Relaxed surfaces of Fr2CsScF6 (Fm-3m)

Miller indices refer to the conventional cell with roughly a = 9.7 Å. A slab's termination, or an adsorbate's site, needn't be the most stable one. Unless it was free, the lattice is the bulk crystal's, which may come from another functional.

A (111) slab (3 Cs, 18 F, 6 Fr and 3 Sc atoms), relaxed in r2SCAN with the first 10 atoms held:
30
Lattice="6.8467 0 0 -3.4233 5.9294 0 0 0 32.0733" pbc="T T F"
Fr 0 3.953 13.94
F 1.995 1.152 14.172
F 4.851 1.152 14.172
F 3.423 3.625 14.172
Sc 3.423 1.976 15.338
F 3.423 0.328 16.504
F 1.995 2.801 16.504
F 4.851 2.801 16.504
Fr 0 0 16.735
Cs 0 3.953 18.133
Fr 0 0 8.402
F -1.477 3.1 8.764
F 1.477 3.1 8.764
F 0 5.659 8.764
Sc 0 3.953 9.788
Fr 3.423 1.976 10.725
F 0 2.359 11.088
F -1.38 4.75 11.088
F 1.38 4.75 11.088
Cs 0 0 12.426
Fr 3.423 1.976 19.148
F 0 1.673 20.054
F -1.975 5.093 20.054
F 1.975 5.093 20.054
Sc 0 0 21.179
Fr 0 3.953 22.007
F 1.445 0.834 22.365
F 5.401 0.834 22.365
F 3.423 4.26 22.365
Cs 3.423 1.976 23.84

A (110) slab (3 Cs, 18 F, 6 Fr and 3 Sc atoms), relaxed in r2SCAN:
30
Lattice="6.8467 0 0 0 9.6827 0 0 0 26.4026" pbc="T T F"
F 1.838 0 8.615
F 5.009 0 8.615
Cs 3.423 4.841 9.723
Sc 3.423 0 9.807
Fr 0 2.062 9.892
Fr 0 7.621 9.892
F 3.423 2.039 9.95
F 3.423 7.644 9.95
F 2.031 0 11.326
F 4.815 0 11.326
F 1.431 4.841 11.744
F 5.416 4.841 11.744
Cs 0 0 13.201
Fr 3.423 2.364 13.201
F 0 2.826 13.201
Sc 0 4.841 13.201
F 0 6.857 13.201
Fr 3.423 7.319 13.201
F 1.431 4.841 14.658
F 5.416 4.841 14.658
F 2.031 0 15.077
F 4.815 0 15.077
F 3.423 2.039 16.452
Fr 0 2.062 16.511
Fr 0 7.621 16.511
F 3.423 7.644 16.452
Sc 3.423 0 16.595
Cs 3.423 4.841 16.679
F 1.838 0 17.788
F 5.009 0 17.788

A (331) slab (5 Cs, 30 F, 10 Fr and 5 Sc atoms), relaxed in r2SCAN with the first 19 atoms held:
50
Lattice="6.8467 0 0 3.4233 14.922 0 0 0 28.3652" pbc="T T F"
F 6.847 4.317 12.425
Fr 3.423 3.927 12.517
F 4.851 11.453 12.793
F 8.842 11.453 12.793
Cs 6.847 1.571 13.072
F 5.419 6.611 13.351
F 8.275 6.611 13.351
Fr 6.847 14.137 13.627
F 3.423 13.746 13.719
Sc 3.423 11.781 14.183
F 3.423 9.815 14.646
Fr 6.847 9.424 14.738
F 1.995 2.029 15.014
F 4.851 2.029 15.014
Cs 3.423 7.068 15.293
F 4.851 12.108 15.572
F 8.842 12.108 15.572
Fr 6.847 4.712 15.849
F 3.423 4.322 15.941
F 1.829 0.654 8.728
F 5.017 0.654 8.728
Fr 6.847 3.157 9.264
F 3.423 2.792 9.837
Sc 3.423 0.804 9.898
Fr 3.423 13.798 10.176
F 6.847 13.69 10.283
F 1.486 5.964 10.635
F 5.361 5.964 10.635
Cs 6.847 10.984 10.745
Fr 3.423 8.076 11.391
F 2.065 0.888 11.465
F 4.781 0.888 11.465
F 6.847 8.305 11.639
Sc 6.847 6.277 11.905
Sc 3.423 2.361 16.399
Fr 6.847 0.144 16.462
F 3.423 0.372 16.86
F 5.446 7.435 17.211
F 8.247 7.435 17.211
Cs 6.847 12.521 17.489
F 1.939 2.687 17.791
F 4.908 2.687 17.791
Fr 3.423 9.774 18.002
F 6.847 9.765 18.065
Sc 6.847 7.813 18.664
Fr 3.423 5.799 18.969
F 6.847 5.781 19.047
Cs 6.847 3.147 19.691
F 5.266 8.092 19.833
F 8.427 8.092 19.833

A (100) slab (3 Cs, 18 F, 6 Fr and 3 Sc atoms), relaxed in r2SCAN:
30
Lattice="6.8467 0 0 0 6.8467 0 0 0 31.224" pbc="T T F"
F 0 0 8.821
Fr 3.423 0 8.912
Sc 0 0 10.8
Cs 3.423 3.423 10.762
F 1.501 1.378 10.882
F 5.346 1.378 10.882
F 1.501 5.469 10.882
F 5.346 5.469 10.882
F 0 0 12.827
Fr 0 3.423 13.159
Fr 3.423 0 13.294
F 3.423 3.423 13.575
Cs 0 0 15.612
F 2.004 1.995 15.612
F 4.843 1.995 15.612
Sc 3.423 3.423 15.612
F 2.004 4.852 15.612
F 4.843 4.852 15.612
F 3.423 3.423 17.649
Fr 3.423 0 17.93
Fr 0 3.423 18.065
F 0 0 18.397
F 1.501 1.378 20.341
F 5.346 1.378 20.341
F 1.501 5.469 20.341
F 5.346 5.469 20.341
Sc 0 0 20.424
Cs 3.423 3.423 20.462
Fr 3.423 0 22.312
F 0 0 22.403
